Relaxed structures: amorphous SiO2/HfO2 with an oxide layer of 75% Ba and 25% Pr

Each slab has the added oxide between SiO2 below and HfO2 above. Learned potentials melted, quenched and relaxed it. DFT then relaxed only its middle, for up to 12 steps.

A slab (Ba6Hf24O105Pr2Si24), relaxed in r2SCAN:
161
Lattice="10.5 0 0 0 10.5 0 0 0 30" pbc="T T F"
O 7.506 3.908 5.266
O 10.264 2.8 5.543
O 5.923 6.235 5.456
Si 6.281 4.722 6.027
Si 8.931 3.667 6.052
O 4.933 3.802 6.099
O 3.517 6.931 6.085
O 5.306 8.948 6.098
O 1.143 0.468 6.174
O 2.437 2.69 6.18
Si 5.055 7.336 6.321
O 4.754 1.205 6.391
O 9.44 5.187 6.362
Si 0.943 2.064 6.459
O 1.452 8.335 6.58
Si 3.985 2.627 6.728
O 1.377 5.684 6.905
Si 2.263 7.018 7.088
Si 4.836 10.209 7.056
Si 1.723 9.815 7.159
O 8.547 2.899 7.435
O 6.855 5.044 7.516
O 3.308 9.922 7.484
Si 10.419 5.594 7.583
O 5.298 7.05 7.909
O 0.447 2.175 8.028
O 3.798 2.827 8.333
O 10.167 6.987 8.36
O 5.816 10.239 8.362
Si 6.586 6.3 8.501
Si 9.658 3 8.614
O 7.691 7.498 8.566
O 1.031 9.946 8.58
O 2.628 7.058 8.668
O 10.247 4.505 8.766
Si 9.058 7.459 9.389
Si 3.45 2.179 9.796
Si 5.923 0.411 9.862
O 2.48 0.921 9.949
O 6.613 5.727 10.023
O 7.403 1.013 10.117
O 9.293 2.643 10.104
Si 1.409 10.198 10.128
O 4.912 1.61 10.216
Si 2.922 7.397 10.215
O 2.835 3.457 10.546
O 4.499 7.6 10.536
O 2.175 8.779 10.6
O 9.272 7.715 10.869
Si 8.033 2.215 10.998
O 5.829 9.779 10.98
O 2.458 6.088 11.075
O 7.014 3.445 11.182
O 0.263 10.393 11.179
Si 6.321 4.886 11.409
Si 3.135 4.677 11.555
O 4.739 4.828 11.607
Si 5.101 8.537 11.728
O 8.55 1.707 12.432
O 6.418 7.899 12.45
O 6.937 5.462 12.806
O 4.069 8.937 12.831
Ba 8.683 9.484 12.774
O 2.743 1.514 13.007
O 2.519 4.287 12.98
O 0.369 2.916 13.091
Ba 1.748 9.717 13.294
Si 2.003 2.8 13.522
Si 9.649 1.979 13.677
Si 6.789 6.879 13.691
O 10.209 0.593 14.189
Ba 9.693 5.162 14.163
O 8.262 7.261 14.186
O 8.858 2.806 14.802
Ba 5.217 10.123 14.827
O 5.707 7.055 14.861
O 2.074 2.915 15.134
O 0.706 8.69 15.522
O 7.591 10.208 15.49
O 0.99 5.693 15.699
O 5.734 2.095 16.279
Hf 1.822 7.38 16.422
O 3.562 0.565 16.54
O 3.458 5.8 16.489
Hf 2.082 4.258 16.609
O 3.571 8.429 16.572
Ba 0.886 0.766 16.685
Pr 7.929 1.638 16.653
Ba 8.577 8.221 16.846
Hf 5.188 6.738 16.868
O 6.96 5.732 16.985
Si 4.478 1.738 17.191
O 0.366 3.397 17.185
O 3.594 3.046 17.611
O 5.655 8.387 18.023
O 9.026 0.103 18.242
O 1.174 7.396 18.204
Hf 3.796 9.54 18.259
O 5.022 0.824 18.503
O 8.45 3.243 18.584
O 1.979 4.911 18.741
O 5.165 5.733 18.738
O 9.051 5.776 18.723
O 2.131 0.031 18.754
Hf 7.17 4.784 18.777
Hf 10.351 4.02 18.994
Hf 3.844 4.251 19.437
O 5.797 3.311 19.537
O 3.392 8.086 19.649
O 0.689 2.498 19.817
O 8 8.375 19.932
Hf 1.804 6.829 20.081
Hf 8.873 10.182 20.118
Pr 5.577 7.503 20.33
Hf 1.908 1.115 20.422
Hf 5.326 1.529 20.454
O 3.495 2.586 20.468
Hf 9.153 6.784 20.464
O 0.22 7.961 20.549
O 7.247 5.675 20.682
O 7.082 0.385 20.779
O 0.196 5.337 20.759
O 0.171 0.122 20.922
O 3.86 0.116 20.872
O 3.542 5.6 20.867
O 1.928 1.433 22.532
O 5.429 1.437 22.532
O 8.929 1.432 22.533
O 1.927 6.68 22.516
O 5.425 6.684 22.515
O 8.931 6.681 22.519
O 1.928 4.151 22.716
O 5.43 4.155 22.719
O 8.932 4.151 22.714
O 1.928 9.406 22.723
O 5.43 9.409 22.726
O 8.928 9.405 22.723
Hf 0.178 0.019 23.015
Hf 3.679 0.019 23.014
Hf 7.18 0.021 23.016
Hf 0.181 5.267 22.998
Hf 3.678 5.267 22.997
Hf 7.182 5.267 22.995
Hf 1.929 2.683 24.114
Hf 5.43 2.685 24.114
Hf 8.931 2.685 24.113
Hf 1.927 7.926 24.105
Hf 5.428 7.927 24.105
Hf 8.928 7.929 24.106
O 0.182 1.386 24.491
O 3.68 1.385 24.489
O 7.18 1.387 24.491
O 0.179 3.829 24.532
O 3.678 3.828 24.53
O 7.182 3.83 24.529
O 0.182 6.631 24.474
O 3.677 6.63 24.473
O 7.177 6.633 24.469
O 0.176 9.073 24.536
O 3.677 9.071 24.534
O 7.179 9.073 24.538

A slab (Ba6Hf24O105Pr2Si24), relaxed in r2SCAN:
161
Lattice="10.5 0 0 0 10.5 0 0 0 30" pbc="T T F"
O 0.204 5.249 5.37
O 2.096 7.242 5.504
O 9.776 2.42 5.625
O 10 7.893 5.726
O 7.37 8.236 5.709
O 7.091 1.838 5.771
O 4.869 7.239 5.84
O 8.949 10.359 5.835
Si 0.604 6.722 5.991
Si 10.411 3.842 6.207
Si 8.625 1.405 6.257
Si 3.409 7.758 6.348
Si 8.78 8.806 6.307
O 4.255 3.054 6.376
O 3.461 9.398 6.373
Si 6.324 7.329 6.561
Si 5.748 2.313 6.658
O 1.421 3.504 6.79
O 7.015 5.874 6.751
O 9.135 4.276 7.12
O 5.224 0.851 7.18
Si 2.862 2.906 7.297
Si 3.783 0.12 7.404
O 2.651 1.291 7.367
O 6.499 3.457 7.53
Si 7.624 4.631 7.575
O 0.657 6.54 7.608
O 3.221 7.095 7.827
O 8.755 1.414 7.9
O 6.136 8.044 8.025
O 8.639 8.682 7.956
Si 1.826 6.92 8.65
O 3.176 3.6 8.755
Si 7.291 8.768 8.915
O 3.758 9.966 8.865
O 7.843 4.937 9.138
O 7.026 10.352 9.163
Si 7.97 1.254 9.338
O 0.664 3.176 9.6
O 1.875 8.251 9.599
O 1.838 5.658 9.688
Si 2.049 4.051 9.863
O 7.127 2.561 9.951
Si 3.388 8.892 10.012
O 9.345 1.1 10.226
O 4.437 7.677 10.181
O 7.09 7.842 10.278
Si 7.048 4.233 10.358
O 5.781 5.324 10.415
Si 0.01 2.13 10.682
Si 5.758 6.944 10.807
O 1.24 1.408 11.447
O 2.548 3.695 11.356
O 3.137 9.586 11.43
O 7.696 4.383 11.821
O 9.839 2.997 11.869
O 9.959 5.733 12.091
Ba 0.794 7.816 12.149
O 3.726 1.494 12.298
Si 2.358 2.35 12.288
O 5.634 7.023 12.416
Si 9.227 4.404 12.469
Si 3.721 10.407 12.751
O 5.285 10.015 12.975
O 9.685 10.223 13.064
O 3.023 7.168 13.397
O 1.769 2.624 13.749
Si 4.557 6.895 13.719
O 9.147 4.032 14.05
O 2.768 10.205 14.012
Pr 10.14 1.809 14.074
O 7.506 9.112 14.211
Si 9.132 9.341 14.291
Ba 7.645 6.302 14.43
O 9.859 7.906 14.388
Si 5.931 9.576 14.434
O 4.989 5.623 14.579
O 5.149 8.137 14.742
O 5.749 0.162 15.557
Ba 1.753 8.297 15.567
O 9.566 10.24 15.607
Ba 3.557 1.349 16.058
O 10.105 2.317 16.402
Pr 0.467 4.548 16.888
O 7.428 6.421 16.867
Ba 4.828 6.473 17.038
O 1.986 6.284 17.187
O 1.657 10.245 17.166
Hf 10.327 0.583 17.28
O 2.226 3.178 17.332
Ba 7.499 2.846 18.13
O 9.193 4.938 18.473
O 8.812 0.59 18.563
O 6.171 4.947 18.833
Hf 7.705 6.425 18.799
O 6.102 0.844 18.929
O 6.127 8.11 18.947
O 3.359 8.248 18.853
O 8.681 8.246 18.894
O 3.355 1.1 18.954
O 0.812 8.271 19.029
O 0.761 1.199 19.059
O 1.162 4.662 19.179
Hf 2.024 6.631 19.19
Hf 2.148 2.778 19.28
Hf 2.211 9.905 19.334
Hf 7.365 9.777 19.373
O 3.774 6.136 20.09
O 8.965 2.903 20.316
O 3.804 3.178 20.257
Hf 4.865 1.175 20.448
Hf 10.032 4.634 20.473
Hf 4.803 8.086 20.477
Hf 9.91 1.168 20.607
Hf 5.195 4.658 20.567
O 8.909 6.339 20.613
Hf 9.954 8.155 20.55
O 3.69 9.881 20.742
O 8.804 9.929 20.851
O 0.927 2.848 21.014
O 6.155 2.854 20.995
O 0.926 6.502 20.966
O 6.143 6.469 21.048
O 6.154 9.825 21.003
O 0.901 9.946 20.97
O 10.239 1.156 22.649
O 10.238 4.654 22.647
O 4.988 8.154 22.648
O 10.237 8.16 22.648
O 4.987 1.155 22.65
O 4.987 4.655 22.652
O 2.267 1.159 22.843
O 7.517 1.152 22.849
O 2.266 4.658 22.845
O 7.514 4.651 22.845
O 2.265 8.16 22.841
O 7.516 8.156 22.847
Hf 1.152 2.908 23.132
Hf 6.401 2.902 23.135
Hf 1.152 6.41 23.129
Hf 6.402 6.404 23.134
Hf 1.149 9.909 23.13
Hf 6.401 9.905 23.135
Hf 3.735 1.156 24.235
Hf 8.989 1.154 24.237
Hf 3.738 4.657 24.237
Hf 8.989 4.653 24.232
Hf 3.735 8.157 24.232
Hf 8.988 8.157 24.235
O 5.032 2.904 24.609
O 10.283 2.908 24.605
O 5.034 6.408 24.608
O 10.284 6.409 24.602
O 5.026 9.905 24.602
O 10.28 9.909 24.604
O 2.59 2.908 24.661
O 7.842 2.905 24.662
O 2.592 6.409 24.656
O 7.844 6.403 24.657
O 2.585 9.909 24.66
O 7.837 9.905 24.668

A slab (Ba6Hf24O105Pr2Si24), relaxed in r2SCAN:
161
Lattice="10.5 0 0 0 10.5 0 0 0 30" pbc="T T F"
O 7.592 0.254 5.468
O 5.003 0.852 5.458
O 8.409 8.034 5.473
O 2.281 0.068 5.744
O 10.147 10.115 5.694
O 7.334 5.437 5.845
O 4.732 4.597 5.907
O 6.743 2.852 6.013
Si 8.635 9.6 5.995
Si 6.46 1.243 6.128
O 3.147 2.494 6.211
O 2.041 4.934 6.181
Si 3.574 0.929 6.256
O 9.927 5.965 6.278
Si 8.407 6.592 6.303
Si 6.264 4.363 6.463
Si 3.355 4.049 6.596
Si 0.918 10.482 6.642
Si 0.693 5.272 7.049
O 0.814 1.424 7.364
O 8.428 9.501 7.604
O 3.861 0.274 7.732
O 6.341 0.931 7.72
O 0.218 3.897 7.714
O 7.872 6.981 7.795
O 0.94 9.397 7.846
O 5.873 8.886 7.911
O 6.105 4.55 8.095
O 3.555 4.084 8.222
O 1.153 6.205 8.277
Si 7.405 8.448 8.3
Si 5.293 10.36 8.373
Si 0.314 2.493 8.455
O 9.287 2.164 8.848
Si 4.897 4.13 9.135
Si 0.613 9.393 9.469
O 2.969 7.233 9.714
O 1.192 2.485 9.832
Si 1.438 6.678 9.764
O 9.782 10.263 9.795
O 5.261 0.161 9.928
O 5.385 2.81 9.874
O 7.455 8.553 9.94
O 0.361 7.876 9.985
Si 9.099 1.18 10.136
O 4.774 5.287 10.233
O 7.545 1.209 10.444
O 1.808 9.948 10.405
Si 5.986 1.477 10.512
Si 4.057 6.669 10.756
O 1.37 5.546 10.895
O 5.173 7.785 10.902
Si 0.868 2.346 11.443
Si 6.674 8.218 11.366
O 9.842 1.706 11.505
Si 2.199 10.179 11.98
O 5.582 1.594 12.066
O 3.822 10.048 12.065
O 1.899 1.302 12.164
O 3.416 6.293 12.181
O 7.32 7.07 12.236
O 0.812 3.675 12.307
Si 2.101 4.928 12.301
O 6.333 9.545 12.349
O 3.262 3.823 12.547
Si 5.18 0.158 12.724
Ba 5.863 4.438 12.742
O 1.582 9.315 13.142
O 8.239 3.845 13.213
O 1.442 5.648 13.64
Ba 9.204 6.135 13.673
Ba 4.099 8.117 14.042
O 4.758 0.474 14.215
Hf 9.026 2.397 14.221
Pr 2.899 2.311 14.424
O 7.662 1.23 14.839
O 0.491 1.628 14.809
O 4.752 3.824 14.998
Si 1.73 5.554 15.265
O 3.299 6.062 15.44
O 5.867 6.272 15.484
Ba 10.451 9.341 15.54
O 9.409 3.529 15.8
O 1.679 4.008 15.783
Si 4.697 5.185 15.848
O 0.716 6.64 15.843
O 8.411 7.741 15.81
O 5.372 8.941 16.176
Pr 5.858 0.732 16.387
O 3.478 1.321 16.584
Hf 0.317 2.432 16.721
Hf 6.79 7.689 16.821
O 9.805 0.7 17.057
O 4.534 4.982 17.412
Ba 9.5 5.469 17.576
Ba 3.289 7.95 17.826
O 7.266 6.2 18.105
O 7.408 9.791 18.133
O 6.951 2.238 18.174
O 1.728 9.952 18.224
O 1.765 2.742 18.346
O 9.686 2.83 18.43
O 2.022 5.831 18.459
Hf 3.108 0.964 18.575
Hf 8.575 1.061 18.605
Hf 3.356 4.284 18.878
O 4.695 10.324 18.877
O 5.447 7.782 19.011
O 4.322 2.491 19.228
O 10.367 7.895 19.408
Hf 6.289 9.505 19.834
Hf 6.44 6.207 19.93
O 10.028 0.781 20.005
Hf 0.534 2.879 20.043
Hf 6.173 2.876 19.951
O 10.252 4.724 20.026
O 4.947 4.811 19.988
Hf 0.813 9.619 19.989
Hf 0.951 6.34 20.061
O 2.136 0.912 20.433
O 7.199 0.954 20.39
O 7.429 4.396 20.427
O 2.181 4.295 20.537
O 7.432 7.938 20.544
O 2.203 8.022 20.484
O 0.982 2.69 22.108
O 6.23 2.694 22.119
O 0.979 6.194 22.113
O 6.226 6.196 22.125
O 0.977 9.685 22.108
O 6.224 9.689 22.121
O 3.51 2.689 22.31
O 8.757 2.691 22.314
O 3.509 6.19 22.306
O 8.755 6.191 22.313
O 3.506 9.687 22.315
O 8.753 9.687 22.317
Hf 2.397 0.938 22.592
Hf 7.645 0.939 22.603
Hf 2.395 4.439 22.591
Hf 7.643 4.44 22.606
Hf 2.392 7.938 22.594
Hf 7.639 7.939 22.608
Hf 4.98 2.688 23.703
Hf 10.235 2.688 23.697
Hf 4.974 6.189 23.706
Hf 10.23 6.188 23.699
Hf 4.978 9.687 23.706
Hf 10.233 9.685 23.698
O 1.028 0.936 24.062
O 3.833 0.94 24.126
O 6.275 0.941 24.074
O 9.088 0.939 24.126
O 1.028 4.435 24.066
O 3.832 4.441 24.123
O 6.274 4.436 24.081
O 9.087 4.441 24.128
O 1.028 7.941 24.073
O 3.831 7.935 24.126
O 6.275 7.943 24.086
O 9.086 7.936 24.13

A slab (Ba6Hf24O105Pr2Si24), relaxed in r2SCAN:
161
Lattice="10.5 0 0 0 10.5 0 0 0 30" pbc="T T F"
O 1.678 7.81 5.298
O 2.26 10.498 5.531
O 1.025 2.388 5.741
O 1.518 5.007 5.796
O 9.948 6.637 5.763
O 4.038 8.484 5.95
O 7.526 5.428 6.069
Si 1.042 6.544 6.08
Si 2.509 8.99 6.056
Si 2.102 1.363 6.406
O 3.497 2.172 6.396
O 5.216 6.1 6.431
O 5.747 3.474 6.471
Si 0.705 3.779 6.516
O 9.637 4.157 6.489
O 5.687 0.768 6.556
Si 9.001 5.64 6.618
Si 6.244 4.941 6.917
Si 4.978 2.168 7.011
Si 4.938 7.596 6.959
O 6.199 8.6 7.231
O 2.074 9.091 7.609
O 1.365 6.654 7.679
Si 6.011 10.142 7.697
O 1.629 1.094 7.955
O 0.963 3.523 8.118
O 8.922 6.267 8.11
O 4.189 7.248 8.327
O 7.383 0.137 8.365
O 9.574 1.588 8.414
O 6.573 4.87 8.524
Si 1.471 7.997 8.604
O 4.911 2.234 8.654
O 4.709 10.22 8.723
Si 0.591 2.062 8.758
O 10.448 8.305 9.031
Si 8.236 1.189 9.233
O 7.45 2.573 9.357
Si 9.422 7.08 9.446
Si 4.536 1.013 9.689
Si 6.964 4.016 9.803
Si 3.85 7.225 9.911
O 2.357 7.944 9.957
O 8.178 7.621 10.23
O 3.513 5.674 10.289
O 3.088 0.881 10.391
O 0.793 2.04 10.359
O 10.448 6.188 10.421
O 8.482 0.554 10.691
O 8.121 4.753 10.663
O 5.745 3.847 10.865
O 5.563 0.977 10.958
O 4.706 7.953 11.024
O 2.935 3.304 11.217
Si 2.136 1.902 11.271
Si 3.08 4.853 11.591
Ba 6.985 8.654 11.863
Si 0.319 6.236 11.993
O 8.933 2.783 12.12
Si 8.688 1.178 12.192
Si 8.489 4.327 12.182
O 1.695 5.318 12.279
Ba 2.595 9.186 12.42
Si 5.593 4.015 12.459
Si 5.612 1.076 12.6
O 1.934 1.296 12.719
O 4.31 4.982 12.709
O 9.625 5.321 12.759
O 0.587 7.558 12.805
O 9.77 0.337 12.933
O 7.215 0.96 12.924
O 7.06 4.467 13.047
O 5.094 2.579 13.104
O 4.89 10.403 13.359
Pr 0.448 1.248 14.689
O 9.678 3.154 14.834
Ba 0.802 5.239 15.271
O 6.306 2.701 15.536
Hf 4.185 2.998 15.553
O 9.188 0.067 15.789
O 2.088 2.762 15.761
Hf 8.095 3.467 15.91
O 4.09 4.806 15.929
Ba 6.43 10.427 15.867
O 8.376 5.415 16.098
O 4.079 9.275 16.269
O 1.425 10.268 16.554
O 10.473 7.418 16.911
O 4.27 1.838 17.13
O 7.945 8.436 17.153
Hf 9.814 9.393 17.165
Si 2.797 9.553 17.161
O 8.765 2.719 17.564
Hf 8.596 6.599 17.638
Ba 4.608 6.734 17.551
O 2.325 8.152 17.809
Pr 1.721 1.963 18.144
O 3.134 0.008 18.532
O 6.685 0.473 18.489
O 10.031 0.463 18.605
O 2.546 5.63 18.647
O 10.054 5.594 18.694
O 6.966 5.918 18.687
Hf 1.072 7.046 18.937
Hf 4.952 1.506 19.011
Hf 8.165 1.686 19.163
O 9.678 8.342 19.186
O 6.332 2.905 19.349
O 3.514 2.852 19.473
O 1.049 3.393 19.836
O 4.46 8.215 19.868
Ba 6.88 8.683 20.154
Hf 2.901 4.547 20.275
Hf 6.754 4.671 20.289
O 8.51 3.277 20.383
Hf 10.053 4.538 20.421
O 1.437 8.472 20.353
Hf 3.2 9.527 20.408
Hf 10.346 9.889 20.387
O 4.842 5.293 20.691
O 8.534 0.4 20.774
O 1.426 0.525 20.796
O 4.704 0.482 20.757
O 1.248 5.814 20.854
O 8.351 5.827 20.919
O 3.109 4.533 22.49
O 6.611 4.533 22.491
O 10.111 4.534 22.493
O 3.111 9.783 22.479
O 6.608 9.785 22.48
O 10.111 9.788 22.477
O 3.11 1.809 22.674
O 6.61 1.809 22.677
O 10.11 1.814 22.675
O 3.111 7.057 22.685
O 6.611 7.057 22.683
O 10.111 7.06 22.673
Hf 1.359 0.694 22.961
Hf 4.859 0.693 22.959
Hf 8.36 0.696 22.96
Hf 1.36 5.942 22.974
Hf 4.86 5.943 22.975
Hf 8.361 5.942 22.975
Hf 3.11 3.275 24.069
Hf 6.61 3.275 24.071
Hf 10.111 3.276 24.073
Hf 3.111 8.531 24.066
Hf 6.612 8.532 24.066
Hf 10.111 8.53 24.06
O 1.361 4.568 24.446
O 4.859 4.568 24.444
O 8.359 4.568 24.448
O 1.359 9.821 24.432
O 4.858 9.822 24.433
O 8.357 9.821 24.429
O 1.36 2.126 24.492
O 4.859 2.126 24.49
O 8.36 2.126 24.494
O 1.356 7.381 24.495
O 4.861 7.381 24.498
O 8.364 7.382 24.495

A slab (Ba6Hf24O105Pr2Si24), relaxed in r2SCAN:
161
Lattice="10.5 0 0 0 10.5 0 0 0 30" pbc="T T F"
O 0.426 2.668 5.304
O 3.056 2.138 5.427
O 5.72 2.302 5.369
O 8.345 2.953 5.457
O 6.562 4.777 5.935
Si 6.883 3.196 6.065
Si 4.426 1.811 6.217
Si 9.728 3.36 6.165
Si 1.737 2.535 6.26
O 10.031 4.957 6.29
O 4.343 6.039 6.259
O 3.531 8.483 6.338
O 1.696 6.511 6.438
O 4.562 0.267 6.594
Si 3.181 6.99 6.839
O 1.871 3.975 7.029
Si 5.746 5.693 6.984
Si 0.891 5.282 7.13
O 1.403 1.349 7.336
O 6.633 6.939 7.472
Si 4.098 9.515 7.46
O 4.299 2.592 7.641
O 6.863 2.815 7.659
O 9.836 2.84 7.719
O 9.449 0.381 8.194
Si 0.095 1.511 8.292
O 5.412 4.876 8.345
O 5.341 8.984 8.35
Si 5.512 3.273 8.459
O 3.284 7.019 8.474
O 0.414 8.576 8.505
O 7.892 8.933 8.521
O 2.936 9.624 8.612
O 0.522 5.616 8.668
Si 6.588 8.017 8.676
Si 9.451 9.373 8.851
Si 2.041 8.337 9.004
O 0.624 1.725 9.802
O 5.372 2.821 9.982
O 6.635 7.165 10.069
Si 0.012 5.507 10.213
O 9.11 6.304 10.364
O 9.5 9.562 10.465
O 1.909 8.389 10.599
O 10.15 3.991 10.665
O 7.198 4.483 10.738
Si 7.561 6.101 10.947
Si 0.02 2.464 11.119
Si 5.932 3.609 11.306
O 1.153 6.106 11.278
O 7.134 10.445 11.382
O 9.222 1.518 11.558
Si 8.744 10.452 11.563
Si 1.614 7.578 11.958
O 4.913 4.513 12.107
O 6.138 2.245 12.282
O 4.588 10.448 12.282
Si 6.084 0.616 12.421
O 0.906 2.598 12.411
O 7.472 6.361 12.5
O 2.946 8.162 12.848
O 0.317 7.833 12.888
O 9.13 9.813 13.003
Ba 3.284 2.838 13.178
Si 3.533 9.691 13.361
Ba 9.842 5.213 13.67
O 2.425 0.215 13.805
Ba 5.277 6.487 13.828
O 6.599 0.293 13.923
Si 9.803 8.62 13.932
O 1.929 5.142 13.982
Ba 10.437 1.25 14.416
O 8.786 7.583 14.601
O 4.562 9.314 14.636
O 0.1 9.348 15.084
O 4.167 4.395 15.207
Si 5.846 10.225 15.266
Si 2.649 4.992 15.411
O 9.427 3.592 15.616
O 6.797 9.244 16.119
O 5.482 0.996 16.174
O 6.777 6.149 16.164
O 2.77 6.408 16.232
O 1.815 3.948 16.403
Ba 6.379 3.702 16.512
Hf 7.948 7.585 16.529
Ba 1.823 8.748 16.697
O 10.472 1.236 16.996
Hf 0.021 3.209 17.166
O 9.74 6.955 17.265
O 8.804 2.628 18.442
Pr 2.858 5.569 18.426
Pr 6.169 0.669 18.45
O 7.461 7.703 18.603
O 0.605 4.587 18.727
O 5.02 4.615 18.737
O 4.242 2.096 18.785
O 4.26 9.919 18.826
O 8.306 10.216 18.818
O 1.29 2.156 18.922
O 1.102 10.058 18.944
Hf 9.909 0.895 19.03
O 8.057 5.105 19.012
Hf 9.864 6.167 19.072
O 1.339 7.216 19.233
O 4.42 7.162 19.254
Hf 2.807 0.856 19.445
Hf 6.26 6.16 19.421
O 6.509 2.359 20.121
Hf 8.203 3.476 20.326
Hf 7.991 8.835 20.346
Hf 4.681 3.333 20.372
Hf 4.68 8.736 20.44
Hf 1.066 3.425 20.51
O 9.613 7.584 20.457
Hf 0.89 8.728 20.459
O 9.842 2.203 20.664
O 2.824 4.639 20.713
O 6.267 10.038 20.745
O 6.306 4.765 20.949
O 9.896 4.79 20.921
O 6.392 7.527 20.879
O 2.796 9.698 20.905
O 9.822 10.038 20.872
O 2.881 2.072 20.97
O 1.075 8.829 22.548
O 4.577 8.83 22.549
O 1.076 3.578 22.558
O 4.578 3.578 22.555
O 8.085 3.576 22.559
O 8.081 8.825 22.55
O 1.075 0.856 22.742
O 4.58 0.856 22.744
O 8.079 0.853 22.74
O 1.074 6.104 22.75
O 4.575 6.103 22.752
O 8.078 6.102 22.751
Hf 2.823 4.989 23.041
Hf 6.326 4.991 23.042
Hf 9.826 4.985 23.045
Hf 2.825 10.242 23.029
Hf 6.327 10.239 23.032
Hf 9.827 10.236 23.028
Hf 1.075 2.321 24.138
Hf 4.578 2.325 24.137
Hf 8.079 2.318 24.138
Hf 1.074 7.577 24.134
Hf 4.574 7.578 24.135
Hf 8.077 7.575 24.137
O 2.828 3.616 24.512
O 6.325 3.617 24.512
O 9.827 3.613 24.52
O 2.823 8.869 24.501
O 6.322 8.871 24.507
O 9.826 8.868 24.506
O 2.826 1.175 24.557
O 6.331 1.174 24.56
O 9.825 1.17 24.558
O 2.823 6.428 24.565
O 6.326 6.43 24.564
O 9.824 6.426 24.568

A slab (Ba6Hf24O105Pr2Si24), relaxed in r2SCAN:
161
Lattice="10.5 0 0 0 10.5 0 0 0 30" pbc="T T F"
O 8.34 2.939 5.329
O 9.342 5.638 5.568
O 2.795 9.296 5.759
O 4.373 0.968 5.917
O 0.444 3.66 5.927
O 0.24 7.899 5.892
Si 9.357 4.074 6.015
O 2.63 5.498 6.033
O 7.881 7.636 6.289
O 5.598 9.187 6.339
Si 9.432 7.019 6.436
O 2.979 3.093 6.534
O 5.832 3.13 6.457
Si 4.148 9.952 6.464
O 5.072 6.774 6.627
Si 1.552 8.604 6.632
Si 7.42 2.819 6.737
Si 1.805 4.212 6.659
Si 4.413 2.364 6.765
Si 6.339 7.835 6.903
Si 3.541 6.37 7.082
O 8.438 3.956 7.413
O 2.469 7.542 7.496
O 0.802 9.751 7.495
O 7.462 1.465 7.67
O 9.897 6.681 7.976
O 1.189 4.68 8.115
O 3.784 10.035 8.057
O 4.423 2.023 8.354
O 3.766 5.393 8.356
O 6.7 7.83 8.481
Si 0.62 0.262 8.735
O 9.77 1.144 8.721
O 1.883 1.278 8.735
Si 3.447 0.871 8.918
Si 0.252 5.694 8.976
Si 8.202 1.289 9.125
O 8.182 6.387 9.841
Si 6.775 7.107 9.877
O 0.689 9.725 9.941
O 7.786 10.405 9.909
Si 4.124 5.404 9.963
O 1 6.664 10.006
O 9.951 4.72 10.096
O 5.611 6.035 10.132
O 8.011 2.47 10.158
O 3.795 1.042 10.507
O 3.973 3.878 10.479
O 3.304 6.436 10.919
Si 8.757 5.433 10.994
O 6.882 8.191 11.075
Si 4.207 2.471 11.332
Si 7.824 9.528 11.287
O 7.45 4.522 11.411
Si 1.766 6.671 11.449
Si 0.469 9.529 11.513
O 5.809 2.354 11.563
Si 7.325 2.901 11.591
O 9.369 9.133 11.697
O 1.409 8.224 11.982
O 0.962 0.274 12.331
Ba 0.424 2.799 12.368
O 9.057 6.185 12.357
O 7.102 10.23 12.523
O 3.295 2.447 12.632
O 1.478 5.695 12.67
O 8.225 2.501 12.841
Pr 6.69 6.166 13.428
Ba 3.279 10.292 13.539
O 5.745 4.235 13.842
O 5.647 8.359 13.903
Si 6.576 9.693 14.011
Ba 10.245 7.542 14.185
O 5.683 0.452 14.55
Ba 3.22 4.395 14.543
O 0.948 2.802 14.817
O 7.918 9.289 14.842
O 10.262 0.324 14.922
Pr 6.939 2.526 14.928
O 8.184 6.096 15.095
Si 0.645 1.494 15.664
O 2.733 8.857 15.738
O 2.126 0.852 16.112
O 4.607 5.748 16.192
Hf 8.956 10.207 16.391
O 7.459 0.88 16.569
Ba 4.996 8.095 16.835
Si 2.129 9.844 16.848
O 6.103 3.451 16.892
O 10.223 1.587 17.021
Hf 8.562 6.28 16.993
O 9.132 8.155 16.989
O 10.113 5.086 17.255
O 0.619 9.512 17.304
Ba 5.075 1.335 17.836
Hf 5.177 4.926 17.878
O 6.867 6.285 18.027
O 3.117 9.978 18.17
O 3.804 3.496 18.511
O 8.787 10.216 18.634
O 4.109 6.557 18.703
O 8.783 3.131 18.851
Hf 10.02 1.45 19.042
Hf 10.192 8.585 18.995
O 9.257 6.654 19.114
Hf 10.232 4.667 19.179
O 0.874 2.85 19.44
O 1.479 8.047 19.623
O 1.513 5.207 19.844
O 0.662 10.466 19.824
O 6.629 8.383 19.92
O 6.501 1.321 19.963
O 6.414 4.742 19.951
Hf 7.467 6.536 20.138
Hf 2.723 3.36 20.156
Hf 2.911 6.682 20.201
Hf 2.551 10.022 20.212
Hf 7.474 3.083 20.346
Hf 7.569 10.08 20.334
O 3.38 1.382 20.56
O 8.929 1.397 20.798
O 8.898 4.839 20.786
O 3.738 8.5 20.817
O 9.092 8.634 20.759
O 3.798 4.905 20.874
O 2.499 3.171 22.409
O 7.75 3.171 22.399
O 2.5 6.67 22.41
O 7.751 6.671 22.399
O 2.499 10.173 22.41
O 7.75 10.172 22.4
O 5.024 3.167 22.605
O 10.277 3.168 22.6
O 5.025 6.666 22.603
O 10.278 6.668 22.598
O 5.024 10.167 22.605
O 10.276 10.167 22.601
Hf 3.911 1.417 22.896
Hf 9.164 1.417 22.884
Hf 3.911 4.917 22.896
Hf 9.164 4.918 22.884
Hf 3.913 8.417 22.895
Hf 9.164 8.417 22.884
Hf 1.246 3.166 23.992
Hf 6.501 3.166 23.986
Hf 1.246 6.666 23.992
Hf 6.5 6.666 23.985
Hf 1.247 10.166 23.992
Hf 6.501 10.166 23.986
O 0.1 1.417 24.412
O 2.541 1.42 24.369
O 5.354 1.416 24.417
O 7.794 1.419 24.357
O 0.099 4.918 24.414
O 2.541 4.917 24.368
O 5.353 4.917 24.417
O 7.793 4.919 24.355
O 0.099 8.416 24.414
O 2.541 8.419 24.366
O 5.353 8.416 24.417
O 7.793 8.418 24.354
